Relaxed structures: amorphous SiO2/HfO2 with an oxide layer of 75% Ba and 25% Mo

Each slab has the added oxide between SiO2 below and HfO2 above. Learned potentials melted, quenched and relaxed it. DFT then relaxed only its middle, for up to 12 steps.

A slab (Ba6Hf24Mo2O108Si24), relaxed in r2SCAN:
164
Lattice="10.5 0 0 0 10.5 0 0 0 31" pbc="T T F"
O 4.485 0.013 5.222
O 4.401 7.62 5.284
O 4.502 2.638 5.768
Si 3.951 9.093 5.821
O 2.312 8.982 5.862
O 3.802 5.15 5.964
Si 5.057 1.201 6.219
O 6.688 1.162 6.384
O 2.048 3.235 6.596
Si 3.596 3.694 6.612
Si 4.222 6.594 6.565
O 0.42 6.954 6.999
Si 1.615 8.083 7.071
O 10.227 4.294 7.221
O 8.996 0.065 7.271
O 5.656 6.439 7.308
O 4.698 9.013 7.284
O 8.428 6.353 7.497
O 2.917 7.122 7.48
Si 7.608 0.792 7.7
O 4.47 0.941 7.736
Si 0.862 3.185 7.696
Si 9.959 5.845 7.738
O 0.477 1.61 7.879
O 0.916 9.347 7.872
Si 10.395 0.1 8.133
O 4.059 3.789 8.16
Si 6.963 6.134 8.2
Si 5.059 10.08 8.432
O 6.933 4.547 8.49
O 8.03 2.126 8.571
O 6.671 10.283 8.599
O 1.39 3.783 9.123
Si 7.259 3.28 9.402
O 10.048 5.532 9.356
O 6.92 7.175 9.459
Si 4.382 3.3 9.629
O 10.008 10.325 9.676
O 5.85 2.613 9.794
O 4.363 9.611 9.826
O 3.386 2.153 10.144
Si 0.349 4.363 10.265
O 8.031 3.903 10.685
O 4.379 4.561 10.67
O 0.012 2.86 10.927
Si 7.19 7.729 10.955
O 8.377 8.83 11.146
Si 9.854 9.53 11.072
O 0.338 8.253 11.284
O 0.607 5.333 11.529
Si 4.64 9.533 11.455
O 5.948 8.574 11.572
Si 3.453 1.655 11.685
O 7.419 6.371 11.84
O 4.718 0.627 11.858
O 1.957 1.1 11.927
Si 7.634 4.736 12.04
O 10.002 0.339 12.108
Si 0.449 1.751 12.065
Si 0.609 6.889 12.203
Si 4.641 4.268 12.261
O 6.228 4.085 12.529
O 2.189 6.951 12.499
O 3.814 2.923 12.628
O 3.6 9.029 12.569
O 8.731 4.53 13.141
O 4.201 5.477 13.183
O 0.416 2.506 13.469
O 10.18 6.806 13.489
Si 2.88 6.209 13.76
Si 3.735 9.021 14.239
Ba 7.262 0.775 14.331
Hf 10.356 4.388 14.32
O 1.787 5.287 14.488
O 5.222 9.502 14.636
O 3.451 7.422 14.702
Ba 7.763 7.117 14.834
O 5.464 2.346 15.085
O 2.576 9.782 15.082
O 9.145 2.949 15.362
Ba 0.489 0.835 15.6
O 8.936 9.606 15.665
O 9.715 5.551 15.87
O 4.324 4.923 15.974
O 7.094 4.627 16.099
Mo 5.552 3.725 16.177
O 0.852 3.421 16.284
Ba 1.04 7.435 16.318
O 3.109 2.273 16.999
O 6.91 8.1 17.031
Hf 9.251 3.975 17.084
Ba 4.463 10.451 17.106
O 6.946 0.675 17.399
Hf 8.103 9.573 17.498
Mo 1.921 3.32 17.776
O 5.535 3.216 17.898
O 9.125 2.098 18.088
Ba 5.308 6.32 18.258
O 0.296 4.506 18.449
O 2.845 4.63 18.525
O 9.982 9.94 18.46
O 7.912 4.217 18.647
O 10.493 7.186 18.634
O 2.765 7.243 18.854
O 1.448 2.073 19.027
Hf 7.081 2.226 18.967
O 2.879 10.242 19.356
O 5.419 1.095 19.612
O 7.865 8.897 19.597
Hf 10.068 1.265 19.709
Hf 1.265 5.888 19.672
O 5.154 8.546 19.924
Hf 9.837 8.466 20.013
O 8.031 0.887 20.155
O 7.001 6.168 20.324
Hf 3.076 8.544 20.333
Hf 3.452 1.424 20.409
Hf 8.309 4.694 20.511
Hf 6.506 10.087 20.615
O 9.775 2.931 20.872
O 9.888 5.925 20.923
O 6.942 3.263 20.951
O 4.205 5.831 21.018
O 1.278 7.681 20.973
O 0 10.229 20.971
O 1.639 4.508 21.235
Hf 5.65 7.111 21.448
O 1.848 1.558 21.627
O 4.267 2.928 21.659
O 4.11 0.245 21.807
O 9.455 8.229 22.078
O 6.657 8.891 22.126
O 3.88 8.155 22.276
Hf 0.614 3.027 22.467
Hf 3.314 4.72 22.502
Hf 0.238 6.529 22.828
Hf 5.97 2.862 22.866
O 6.775 0.895 23.044
O 6.717 6.552 23.025
Hf 0.069 9.917 22.998
O 2.23 6.265 23.188
Hf 3.133 1.174 23.423
O 10.323 4.599 23.47
Hf 7.996 8.217 23.505
O 10.282 1.431 23.566
O 2.381 3.102 23.596
O 5.015 4.726 23.698
O 1.848 10.229 23.727
O 7.803 3.306 23.761
O 0.761 8.14 23.975
Hf 2.853 8.298 23.979
O 8.938 9.897 24.122
O 4.85 1.917 24.247
O 9.059 6.639 24.211
Hf 8.571 1.555 24.681
Hf 5.657 6.439 24.721
O 3.97 10.031 24.679
Hf 5.889 10.482 24.661
O 6.455 8.51 24.831
Hf 8.695 4.682 24.896
O 3.903 7.171 25.223
O 7.041 5.441 25.695
O 9.294 3.026 25.8
O 7.129 0.863 25.851

A slab (Ba6Hf24Mo2O108Si24), relaxed in r2SCAN:
164
Lattice="10.5 0 0 0 10.5 0 0 0 30" pbc="T T F"
O 0.985 2.749 5.29
O 1.237 5.369 5.416
O 4.037 5.784 5.487
O 2.299 7.861 5.641
O 2.121 0.061 5.664
O 10.129 0.573 5.664
O 9.185 4.072 5.872
Si 1.067 1.28 5.999
Si 0.334 4.105 5.987
O 6.572 4.59 5.975
Si 2.515 6.272 5.964
O 6.233 7.219 6.035
O 8.583 8.67 5.969
O 7.373 2.01 6.052
Si 5.492 5.781 6.301
Si 7.741 3.559 6.503
Si 1.964 9.177 6.539
O 6.373 9.893 6.508
Si 9.562 9.841 6.577
Si 7.108 8.425 6.668
Si 7.122 0.737 7.067
O 0.416 9.106 7.089
O 8.574 0.166 7.594
O 1.441 1.63 7.568
O 0.587 4.054 7.588
O 2.531 6.176 7.582
O 5.068 5.57 7.862
O 2.905 9.26 7.865
O 3.155 3.699 8.132
O 7.752 3.458 8.159
O 7.347 8.009 8.227
O 6.284 1.317 8.323
Si 1.657 3.068 8.304
Si 3.575 5.255 8.416
Si 6.842 2.564 9.204
O 4.83 8.123 9.299
Si 3.288 8.711 9.37
Si 6.445 8.013 9.638
O 1.838 7.91 9.655
O 1.034 2.956 9.806
O 5.498 3.237 9.807
Ba 0.262 5.847 9.832
O 3.186 1.821 9.934
O 3.488 5.683 9.927
O 0.883 0.282 10.147
O 10.041 8.58 10.26
O 7.83 2.136 10.393
O 6.981 6.666 10.412
Si 1.679 1.62 10.647
Si 1.193 9.216 10.593
O 6.739 9.223 10.702
O 2.975 9.591 10.71
Si 4.329 2.603 10.775
O 8.361 4.531 11.253
Si 3.313 5.378 11.535
O 4.933 1.457 11.736
O 3.855 3.846 11.702
Si 7.784 5.984 11.674
Si 8.227 2.945 11.766
O 1.763 5.489 11.804
Si 9.735 8.36 11.843
O 9.209 6.79 11.94
O 1.819 1.774 12.195
O 0.772 8.864 12.226
O 4.293 6.388 12.343
Si 6.943 9.341 12.324
O 9.476 2.383 12.513
O 8.548 9.147 12.603
O 6.903 2.918 12.728
O 6.771 0.286 13.006
Si 5.919 1.678 13.002
O 6.835 5.92 12.96
O 5.934 8.316 13.089
Si 5.482 6.747 13.404
Ba 0.822 3.835 13.613
Ba 2.892 0.05 13.782
O 5.08 1.837 14.327
O 1.223 6.696 14.452
Ba 9.256 0.875 14.768
O 5.022 6.437 14.897
O 1.314 1.518 15.032
O 10.32 8.973 15.035
O 8.789 3.835 15.136
Mo 0.941 7.831 15.706
O 7.952 6.34 16.033
O 2.416 8.9 15.988
O 0.786 3.839 16.157
O 7.106 1.145 16.366
Hf 5.336 2.167 16.365
O 3.773 3.606 16.351
Mo 8.032 4.694 16.433
O 3.745 0.936 16.513
O 6.282 4.143 16.469
Hf 4.409 5.512 16.628
Hf 2.053 2.275 16.69
O 2.552 6.102 16.922
O 10.492 6.961 17.009
Hf 0.916 5.167 17.542
Hf 2.995 9.891 17.777
O 1.51 0.795 17.898
O 9.038 4.617 18.007
O 4.826 8.984 18.015
Hf 7.476 0.662 18.307
O 5.612 2.097 18.375
O 5.127 5.976 18.383
O 8.739 9.752 18.369
O 1.879 3.541 18.461
O 1.855 8.576 18.753
O 8.702 2.045 18.896
Ba 8.717 7.338 19.202
O 0.737 5.676 19.559
O 3.762 0.23 19.704
Hf 5.081 9.14 19.908
O 6.434 0.115 20.023
Ba 0.19 0.266 20.025
Hf 8.506 3.6 20.087
O 7.202 5.153 20.125
Hf 5.079 1.719 20.247
Hf 1.802 7.287 20.241
Hf 1.887 4.05 20.348
O 3.244 5.537 20.418
Hf 5.399 5.947 20.354
O 6.42 7.715 20.497
O 6.864 2.709 20.822
O 3.475 2.851 20.795
O 10.448 3.234 20.772
O 3.611 8.067 20.826
O 0.106 8.15 20.823
O 1.687 1.418 22.431
O 5.196 1.422 22.428
O 8.697 1.421 22.424
O 1.685 6.67 22.432
O 5.194 6.675 22.428
O 8.692 6.674 22.435
O 1.69 3.942 22.631
O 5.193 3.946 22.621
O 8.691 3.949 22.622
O 1.7 9.195 22.627
O 5.199 9.198 22.619
O 8.702 9.196 22.627
Hf 3.442 2.831 22.916
Hf 6.944 2.83 22.91
Hf 10.439 2.828 22.914
Hf 3.449 8.082 22.914
Hf 6.949 8.081 22.915
Hf 10.449 8.079 22.921
Hf 1.7 0.164 24.016
Hf 5.202 0.164 24.011
Hf 8.702 0.167 24.012
Hf 1.691 5.414 24.016
Hf 5.194 5.415 24.01
Hf 8.691 5.414 24.016
O 3.445 1.455 24.384
O 6.953 1.455 24.379
O 10.443 1.453 24.385
O 3.445 4.266 24.441
O 6.941 4.265 24.438
O 10.437 4.262 24.442
O 3.441 6.705 24.382
O 6.94 6.707 24.388
O 10.443 6.703 24.393
O 3.455 9.514 24.442
O 6.948 9.514 24.44
O 10.454 9.511 24.448

A slab (Ba6Hf24Mo2O108Si24), relaxed in r2SCAN:
164
Lattice="10.5 0 0 0 10.5 0 0 0 30" pbc="T T F"
O 5.09 1.649 5.291
O 2.459 2.173 5.307
O 3.092 10.142 5.274
O 7.808 2.2 5.556
O 2.63 7.328 5.581
Si 3.602 1.123 5.777
O 6.095 4.151 5.818
O 10.441 2.784 5.871
O 9.418 0.23 6.035
Si 6.279 2.517 6.008
O 2.141 4.635 5.965
O 0.182 6.115 6.027
Si 3.26 8.761 6.124
Si 1.507 3.139 6.204
Si 9.194 1.832 6.333
O 4.846 8.746 6.348
Si 1.749 6.162 6.357
O 8.343 5.433 6.464
O 9.32 8.074 6.591
Si 6.777 5.261 6.808
O 6.265 6.781 6.763
O 7.219 9.412 6.886
Si 9.443 6.507 6.963
Si 8.832 9.543 6.987
Si 6.088 8.315 7.254
O 3.617 1.126 7.407
O 6.202 2.205 7.607
O 2.619 8.9 7.602
O 1.699 2.822 7.798
O 8.988 1.961 7.957
O 1.749 6.509 7.964
O 6.53 4.688 8.308
Si 3.077 2.262 8.434
O 4.138 3.494 8.535
O 9.324 9.931 8.486
O 9.465 6.393 8.594
Si 5.746 3.326 8.685
Si 2.61 7.685 8.676
O 5.972 8.357 8.886
O 3.969 6.852 8.99
Si 9.359 0.897 9.184
O 0.435 0.983 9.708
O 3.002 1.596 9.89
O 1.791 8.068 10.032
Si 5.168 7.355 10.11
O 6.09 3.204 10.28
O 8.436 0.879 10.474
Ba 5.983 0.156 10.657
Si 1.692 1.105 10.694
Ba 0.019 5.858 10.658
O 5.093 5.747 10.753
O 4.16 8.488 10.971
O 6.513 7.758 11.104
Si 6.023 4.547 11.29
Si 2.584 8.628 11.372
O 2.108 10.219 11.409
O 7.462 5.274 11.587
O 1.352 2.153 11.835
Si 7.46 6.868 12.074
O 8.943 7.43 12.09
Ba 9.863 9.709 12.252
O 5.443 3.888 12.673
O 1.997 7.988 12.681
O 0.624 4.536 12.83
O 5.664 1.119 12.927
Si 0.901 3.043 13.105
Si 5.971 2.55 13.528
O 7.617 2.795 13.571
O 6.731 6.893 13.558
O 10.169 2.149 13.751
O 2.178 2.771 14.196
Si 8.784 2.34 14.552
Si 6.493 7.888 14.827
O 10.289 9.557 14.801
O 5.051 8.551 14.924
O 7.65 9.06 14.869
O 5.393 2.726 15.026
Ba 2.185 8.328 15.206
O 8.408 0.945 15.294
Ba 4.614 5.15 15.261
Si 8.932 9.87 15.546
O 8.915 3.513 15.724
O 2.858 0.414 15.886
Mo 2.234 2.06 15.883
O 1.026 4.966 15.884
Ba 5.63 0.398 16.038
O 6.698 6.847 16.088
O 0.632 2.096 16.45
Mo 10.067 4.616 16.66
O 3.233 6.58 16.808
O 9.21 6.14 16.901
O 3.269 3.061 16.964
O 8.857 9.632 17.128
Hf 7.332 6.492 17.899
O 10.34 4.033 18.339
O 5.485 5.781 18.363
Hf 3.471 6.662 18.687
O 4.498 1.086 18.75
O 7.215 1.294 18.796
O 7.635 4.631 18.794
O 2.034 8.295 18.845
O 7.311 8.259 18.833
O 4.588 8.472 18.764
O 1.995 1.148 18.86
O 9.7 1.275 18.927
O 2.476 4.762 19.009
Hf 8.455 10.097 19.023
Hf 3.216 2.834 19.075
Hf 8.579 2.927 19.341
Hf 3.313 9.974 19.332
O 10.202 6.417 19.855
O 4.849 3.191 20.157
O 10.02 9.674 20.195
Hf 5.869 1.255 20.339
Hf 0.837 4.818 20.306
Hf 6.02 4.96 20.323
Hf 0.631 1.192 20.352
Hf 0.725 8.035 20.365
Hf 5.886 8.21 20.403
O 4.693 6.507 20.57
O 10.041 3.111 20.67
O 2.044 2.873 20.764
O 7.226 6.522 20.832
O 4.717 10.023 20.765
O 7.248 10.053 20.767
O 7.26 2.949 20.857
O 2.017 6.482 20.883
O 1.975 10.017 20.866
O 6.102 1.245 22.488
O 0.852 1.25 22.476
O 0.847 4.746 22.477
O 6.097 4.74 22.49
O 0.85 8.248 22.478
O 6.099 8.236 22.49
O 3.381 1.245 22.672
O 8.63 1.243 22.682
O 3.377 4.749 22.674
O 8.624 4.74 22.69
O 3.379 8.247 22.674
O 8.627 8.242 22.685
Hf 2.264 2.996 22.956
Hf 7.513 2.99 22.977
Hf 2.263 6.497 22.958
Hf 7.513 6.491 22.976
Hf 2.264 9.997 22.958
Hf 7.516 9.992 22.972
Hf 4.847 1.243 24.069
Hf 10.105 1.244 24.067
Hf 4.846 4.744 24.07
Hf 10.105 4.741 24.069
Hf 4.846 8.243 24.07
Hf 10.103 8.243 24.068
O 0.9 2.996 24.434
O 6.143 2.99 24.449
O 0.899 6.494 24.435
O 6.144 6.489 24.449
O 0.898 9.999 24.433
O 6.142 9.993 24.439
O 3.7 2.996 24.485
O 8.957 2.99 24.502
O 3.7 6.498 24.49
O 8.959 6.494 24.498
O 3.7 9.995 24.493
O 8.957 9.995 24.498

A slab (Ba6Hf24Mo2O108Si24), relaxed in r2SCAN:
164
Lattice="10.5 0 0 0 10.5 0 0 0 30" pbc="T T F"
O 4.387 8.602 5.225
O 2.157 7.042 5.365
O 7.006 9.18 5.39
O 1.742 9.541 5.443
O 4.971 0.527 5.635
O 9.665 8.575 5.652
Si 2.89 8.423 5.801
Si 5.517 9.542 5.942
O 10.315 5.756 6.045
O 5.868 2.868 6.08
O 2.182 4.626 6.105
O 7.888 6.806 6.149
O 10.125 0.453 6.173
O 8.047 4.34 6.249
Si 8.16 8.385 6.224
Si 1.388 6 6.342
Si 0.329 9.527 6.263
O 3.144 2.26 6.388
Si 4.702 1.822 6.546
O 0.4 2.81 6.563
Si 8.85 5.644 6.713
Si 1.938 3.24 6.867
Si 7.188 3.207 6.971
Si 9.874 1.693 7.144
O 8.286 2.009 7.127
O 3.113 8.473 7.417
O 5.635 9.435 7.555
O 8.072 8.752 7.818
O 0.643 9.047 7.8
O 1.496 6.551 7.874
O 4.987 1.571 8.139
O 8.966 5.626 8.337
Si 1.843 8.073 8.342
O 6.578 3.609 8.441
O 1.97 3.516 8.452
O 10.328 1.296 8.629
Si 6.776 9.222 8.682
Si 5.522 2.695 9.214
O 6.29 7.975 9.623
O 7.201 10.418 9.645
O 4.387 3.639 9.78
Si 9.6 5.922 9.773
O 10.207 7.423 9.937
O 2.027 8.338 9.918
Si 1.389 3.739 9.974
O 0.057 4.653 10.014
Si 10.354 1.149 10.224
O 6.27 2.086 10.515
O 4.507 6.189 10.576
O 0.269 10.133 10.639
O 0.979 2.273 10.659
Si 0.618 8.535 10.73
O 8.885 1.501 10.832
Si 7.359 0.893 10.918
O 2.406 4.552 10.914
O 8.433 5.893 10.911
Si 5.354 7.555 10.926
Si 4.035 4.689 11.002
O 4.562 8.81 11.45
Si 8.051 7.056 12.002
O 8.684 8.579 11.966
O 6.466 7.005 12.07
Ba 4.106 0.484 12.332
O 0.696 8.14 12.309
O 6.887 0.605 12.399
O 4.631 4.137 12.373
Ba 7.174 3.697 12.781
Si 9.797 8.178 13.191
O 8.996 6.678 13.331
O 9.484 2.158 13.603
O 1.376 3.802 13.6
O 4.393 6.817 13.756
O 1.689 1.045 14.046
Mo 0.6 2.405 14.246
O 9.872 8.965 14.538
O 4.426 9.653 14.514
Ba 7.749 0.179 14.937
O 6.062 3.197 14.901
Ba 3.699 4.618 14.877
Mo 5.026 8.008 14.862
O 6.782 8.048 14.967
O 0.331 2.828 16.037
Ba 2.019 9.242 16.147
O 8.627 4.405 16.35
O 4.252 7.502 16.391
Ba 8.869 7.062 16.51
Hf 6.626 3.617 16.733
O 0.998 6.694 16.674
O 8.336 2.018 16.928
Si 9.492 3.175 16.941
O 5.502 5.229 16.937
O 8.32 9.662 17.134
O 0.353 0.171 17.421
O 5.798 2.034 17.728
O 3.23 0.192 17.823
Si 9.553 9.931 18.09
O 2.983 5.07 18.297
Hf 4.654 6.49 18.32
O 10.103 3.116 18.453
Hf 1.432 6.295 18.486
O 7.29 3.801 18.749
O 2.891 7.712 18.668
O 6.107 7.744 18.674
O 9.957 8.466 18.706
Hf 4.426 1.151 18.994
Hf 7.665 1.692 18.973
O 2.737 2.467 18.982
O 9.939 5.845 18.966
Hf 1.03 1.334 19.066
O 9.316 0.549 19.279
O 6.473 0.246 19.471
O 4.925 5.176 19.944
O 1.499 10.339 20.126
Hf 3.168 4.004 20.184
Hf 9.981 4.068 20.326
O 1.325 4.897 20.318
Hf 9.593 7.306 20.298
Hf 6.073 8.92 20.299
Hf 2.758 8.872 20.368
O 4.309 10.148 20.367
Hf 6.696 4.381 20.546
O 4.639 2.615 20.712
O 0.678 2.421 20.76
O 8.019 2.638 20.777
O 8.351 5.406 20.811
O 1.055 7.569 20.763
O 7.868 8.053 20.823
O 4.502 7.689 20.854
O 2.77 3.717 22.457
O 6.272 3.714 22.456
O 9.77 3.716 22.456
O 2.777 8.962 22.452
O 6.271 8.966 22.454
O 9.778 8.967 22.451
O 2.773 1.189 22.643
O 6.269 1.188 22.647
O 9.771 1.191 22.649
O 6.275 6.436 22.644
O 2.771 6.437 22.653
O 9.767 6.44 22.65
Hf 1.022 2.306 22.936
Hf 4.52 2.308 22.938
Hf 8.019 2.306 22.938
Hf 1.02 7.553 22.935
Hf 4.524 7.554 22.936
Hf 8.02 7.556 22.935
Hf 2.768 4.968 24.043
Hf 6.271 4.97 24.04
Hf 9.766 4.968 24.041
Hf 2.774 10.218 24.034
Hf 6.27 10.22 24.038
Hf 9.773 10.218 24.036
O 1.018 3.672 24.411
O 4.518 3.676 24.413
O 8.019 3.676 24.411
O 1.025 8.923 24.407
O 4.525 8.925 24.409
O 8.025 8.929 24.403
O 1.025 0.864 24.459
O 4.519 0.869 24.465
O 8.019 0.869 24.465
O 1.015 6.115 24.465
O 4.524 6.117 24.463
O 8.017 6.12 24.47

A slab (Ba6Hf24Mo2O108Si24), relaxed in r2SCAN:
164
Lattice="10.5 0 0 0 10.5 0 0 0 30" pbc="T T F"
O 1.002 2.716 5.292
O 2.278 7.878 5.314
O 2.104 0.169 5.354
O 9.487 4.816 5.409
O 1.642 5.239 5.42
O 3.65 2.209 5.557
O 10.461 9.365 5.616
Si 0.465 4.179 5.834
Si 2.14 1.703 5.907
Si 1.547 9.244 5.896
O 4.192 6.049 5.999
Si 2.596 6.413 6.018
O 9.032 7.354 6
O 7.857 9.764 5.963
O 6.905 5.936 6.057
O 5.622 3.816 6.156
O 6.033 1.217 6.329
Si 8.516 5.862 6.27
Si 9.152 8.893 6.428
Si 4.952 2.414 6.505
Si 5.515 5.344 6.672
Si 6.982 0.121 7.031
O 0.287 3.91 7.424
O 2.01 1.713 7.543
O 1.738 9.137 7.499
O 2.138 6.531 7.574
O 8.753 5.523 7.834
O 6.092 9.52 7.861
O 8.085 0.843 8.014
O 4.447 2.524 8.055
O 9.304 9.105 8.063
O 5.449 5.414 8.307
O 3.814 0.083 8.422
Si 2.284 7.912 8.396
Si 9.769 4.477 8.524
Si 3.244 1.565 8.585
O 3.886 8.082 8.645
Si 4.805 9.402 8.832
Si 9.066 10.435 9.025
O 8.756 3.319 9.229
O 10.419 5.295 9.733
O 1.368 7.88 9.673
O 10.445 0.414 9.814
Si 5.462 5.515 9.947
O 2.795 2.124 9.986
O 6.431 1.802 10.136
Ba 8.305 7.135 10.211
Si 7.506 3.085 10.323
O 6.682 4.467 10.321
O 5.32 9.807 10.319
O 8.184 9.877 10.265
O 5.914 6.926 10.506
O 4.082 4.994 10.592
Si 5.74 0.675 11.118
Si 1.52 7.798 11.282
Si 0.475 0.238 11.415
Si 0.159 5.331 11.385
O 1.617 4.74 11.529
Si 2.982 2.035 11.575
O 0.187 6.964 11.702
O 2.83 6.999 11.701
O 1.274 9.345 11.713
O 8.024 2.765 11.811
O 4.34 1.121 11.856
Si 3.137 5.232 11.908
Si 8.211 9.949 11.941
O 1.539 1.337 11.985
O 9.379 4.842 12.121
O 6.798 0.213 12.277
O 9.6 0.257 12.298
O 3.3 3.354 12.41
O 8.206 8.465 12.46
O 3.954 5.561 13.336
Mo 8.026 3.823 13.441
Ba 5.873 7.665 13.567
O 7.561 5.487 13.811
O 6.608 2.984 14.185
O 1.487 5.895 14.159
O 9.292 3.296 14.467
Si 2.974 6.128 14.594
Ba 9.864 7.218 14.553
Ba 4.116 2.805 14.748
O 3.448 7.574 15.149
O 7.344 8.447 15.402
O 3.513 5.077 15.775
O 0.931 9.113 15.792
Ba 0.263 1.094 16.078
O 2.153 3.038 16.683
Hf 2.402 8.4 16.786
Ba 7.168 2.704 16.997
O 3.577 10.063 16.954
O 1.533 6.349 17.062
O 9.173 6.859 17.064
Hf 7.906 8.397 17.207
O 9.597 2.952 17.273
Mo 2.398 4.697 17.299
O 9.014 10.027 17.469
O 6.404 4.529 18.355
O 3.588 4.731 18.518
O 6.314 8.572 18.484
O 5.824 0.949 18.586
O 3.447 8.061 18.64
Hf 10.246 6.478 18.732
O 0.865 8.364 18.686
Hf 4.586 9.803 18.66
O 1.014 4.607 18.757
O 0.472 1.169 18.95
Hf 9.935 3.141 19.147
Hf 9.941 9.853 19.308
O 8.868 7.917 19.426
O 9.026 5.018 19.534
O 8.128 2.529 19.647
O 3.148 10.207 20.042
Hf 7.031 4.596 20.109
Hf 6.768 1.208 20.336
O 3.091 2.866 20.322
Hf 2.235 8.081 20.327
O 8.274 10.225 20.332
Hf 1.95 1.292 20.445
Hf 7.112 8.313 20.391
Hf 2.303 4.709 20.494
O 3.257 6.401 20.722
O 0.731 6.527 20.654
O 6.386 6.473 20.732
O 5.757 9.845 20.807
O 0.604 2.997 20.895
O 5.938 2.983 20.894
O 0.717 9.885 20.905
O 1.856 1.208 22.503
O 7.103 1.204 22.491
O 1.859 4.705 22.509
O 7.106 4.711 22.493
O 1.856 8.201 22.502
O 7.104 8.202 22.497
O 4.576 1.196 22.691
O 9.831 1.206 22.692
O 4.581 4.699 22.7
O 9.833 4.703 22.697
O 4.58 8.197 22.697
O 9.831 8.204 22.691
Hf 5.692 2.948 22.975
Hf 0.449 2.954 22.991
Hf 5.698 6.449 22.985
Hf 0.45 6.454 22.988
Hf 5.694 9.949 22.98
Hf 0.447 9.953 22.982
Hf 3.112 1.196 24.087
Hf 8.359 1.203 24.076
Hf 3.115 4.696 24.093
Hf 8.359 4.703 24.079
Hf 3.112 8.195 24.088
Hf 8.362 8.203 24.079
O 7.067 2.955 24.442
O 7.068 9.959 24.449
O 1.82 2.948 24.466
O 4.263 2.943 24.51
O 9.507 2.952 24.512
O 4.263 6.445 24.515
O 1.82 6.455 24.465
O 7.069 6.454 24.459
O 9.509 6.455 24.506
O 4.263 9.945 24.513
O 1.82 9.953 24.454
O 9.509 9.953 24.505

A slab (Ba6Hf24Mo2O108Si24), relaxed in r2SCAN:
164
Lattice="10.5 0 0 0 10.5 0 0 0 30" pbc="T T F"
O 3.56 4.599 5.21
O 1.228 3.155 5.413
O 5.62 2.829 5.537
O 6.222 5.467 5.464
O 1.014 5.761 5.563
O 0.452 0.403 5.808
O 6.392 0.08 5.921
Si 5.069 4.354 5.857
Si 2.032 4.522 5.862
O 8.871 6.285 5.878
O 6.923 8.059 5.986
O 0.21 8.219 6.068
Si 7.275 6.494 6.219
Si 0.953 1.858 6.374
Si 10.4 6.647 6.364
Si 6.131 1.59 6.489
Si 10.399 9.663 6.741
Si 7.186 9.444 6.8
O 8.786 9.761 6.911
O 2.431 1.623 6.984
O 7.603 1.926 7.048
O 10.278 2.245 7.428
O 4.848 4.446 7.464
O 2.263 4.556 7.474
O 5.017 1.381 7.642
O 8.531 4.134 7.803
O 7.056 6.276 7.811
Si 8.781 2.547 7.935
O 0.083 6.417 7.975
Si 3.51 1.493 8.176
O 0.661 9.747 8.186
O 6.623 9.384 8.335
Si 3.548 4.322 8.433
Si 7.683 5.137 8.742
O 3.064 0.186 8.985
O 3.448 2.837 9.08
Si 1.441 0.09 9.372
O 8.717 2.088 9.487
Si 10.341 5.855 9.474
O 0.463 4.366 9.743
O 6.575 4.443 9.68
O 1.051 1.628 9.813
O 3.531 5.249 9.754
O 8.752 5.769 9.782
O 8.896 8.972 9.947
Si 7.206 9.28 9.908
O 6.981 0.357 10.359
O 0.345 7.067 10.424
Si 0.909 3.063 10.646
O 1.098 9.56 10.57
Si 10.27 8.571 10.732
Si 7.991 1.497 10.832
O 6.421 8.331 10.885
Si 6.314 4.005 11.214
Si 3.538 4.463 11.212
O 4.806 3.455 11.297
O 2.259 3.533 11.389
O 7.283 2.768 11.584
O 10.433 2.849 11.893
O 8.943 0.867 11.96
Ba 4.035 8.763 12.197
O 3.744 5.593 12.341
O 10.033 8.624 12.33
O 6.413 5.161 12.355
Si 10.067 1.613 12.914
O 0.717 0.463 13.056
Si 5.064 5.636 13.374
Ba 7.8 7.549 13.504
Si 0.447 9.403 13.487
O 5.283 7.181 13.671
O 6.854 10.111 13.742
O 1.807 8.68 13.792
O 9.653 2.179 14.323
Ba 7.342 3.257 14.515
O 5.045 4.597 14.552
O 4.245 10.088 14.566
O 9.8 9.38 14.663
Mo 5.89 10.21 15.189
O 8.242 5.596 15.332
O 5.861 1.344 15.991
O 6.093 8.743 16.177
Si 9.34 9.589 16.218
Ba 2.626 8.843 16.308
O 8.092 0.103 16.399
O 0.631 6.562 16.415
O 8.691 8.133 16.618
Ba 0.082 2.319 16.88
Hf 9.219 6.135 16.878
O 3.211 6.418 17
O 0.162 10.012 17.035
O 7.52 3.254 17.077
Ba 5.275 4.763 17.212
O 2.21 3.936 17.261
Mo 1.768 5.598 17.566
Hf 7.085 1.515 17.772
O 10.135 4.696 17.996
Hf 7.147 8.51 18.157
O 5.819 7.097 18.392
O 6.044 10.147 18.446
O 8.89 1.312 18.69
O 8.547 6.573 18.814
O 1.955 8.786 18.825
O 1.521 1.173 18.853
O 5.633 2.026 19.115
O 8.982 9.145 19.115
Hf 0.393 9.952 19.203
O 1.769 6.046 19.275
O 5.506 4.857 19.77
Hf 9.191 4.784 19.907
O 10.496 3.229 20.352
O 7.784 3.432 20.411
Hf 5.539 6.794 20.408
O 6.868 8.517 20.351
O 4.189 8.566 20.367
Hf 5.391 10.213 20.363
Hf 1.821 2.183 20.516
O 3.358 3.359 20.457
Hf 2.293 7.661 20.517
Hf 8.871 1.778 20.608
Hf 8.932 7.724 20.634
Hf 5.296 3.169 20.656
O 0.362 8.524 20.761
O 0.156 0.702 21.019
O 3.778 0.763 21.04
O 10.237 6.026 21.004
O 7.134 0.719 21.076
O 7.439 6.113 21.092
O 3.661 6.225 21.113
O 1.929 2.07 22.689
O 5.432 2.073 22.686
O 8.923 2.076 22.691
O 1.945 7.319 22.683
O 5.439 7.322 22.683
O 8.931 7.324 22.689
O 1.938 4.792 22.882
O 5.438 4.794 22.885
O 8.938 4.797 22.892
O 1.934 10.044 22.878
O 5.438 10.047 22.877
O 8.936 10.046 22.881
Hf 0.185 0.659 23.172
Hf 3.686 0.661 23.167
Hf 7.186 0.665 23.17
Hf 0.19 5.907 23.172
Hf 3.689 5.91 23.169
Hf 7.186 5.913 23.174
Hf 1.935 3.323 24.275
Hf 5.434 3.324 24.275
Hf 8.933 3.324 24.279
Hf 1.94 8.572 24.267
Hf 5.439 8.575 24.267
Hf 8.937 8.576 24.272
O 0.179 2.027 24.645
O 3.685 2.03 24.642
O 7.179 2.031 24.647
O 0.195 7.278 24.639
O 3.693 7.28 24.64
O 7.183 7.282 24.647
O 0.189 4.47 24.704
O 3.684 4.473 24.7
O 7.184 4.474 24.704
O 0.187 9.719 24.698
O 3.687 9.723 24.692
O 7.189 9.725 24.695
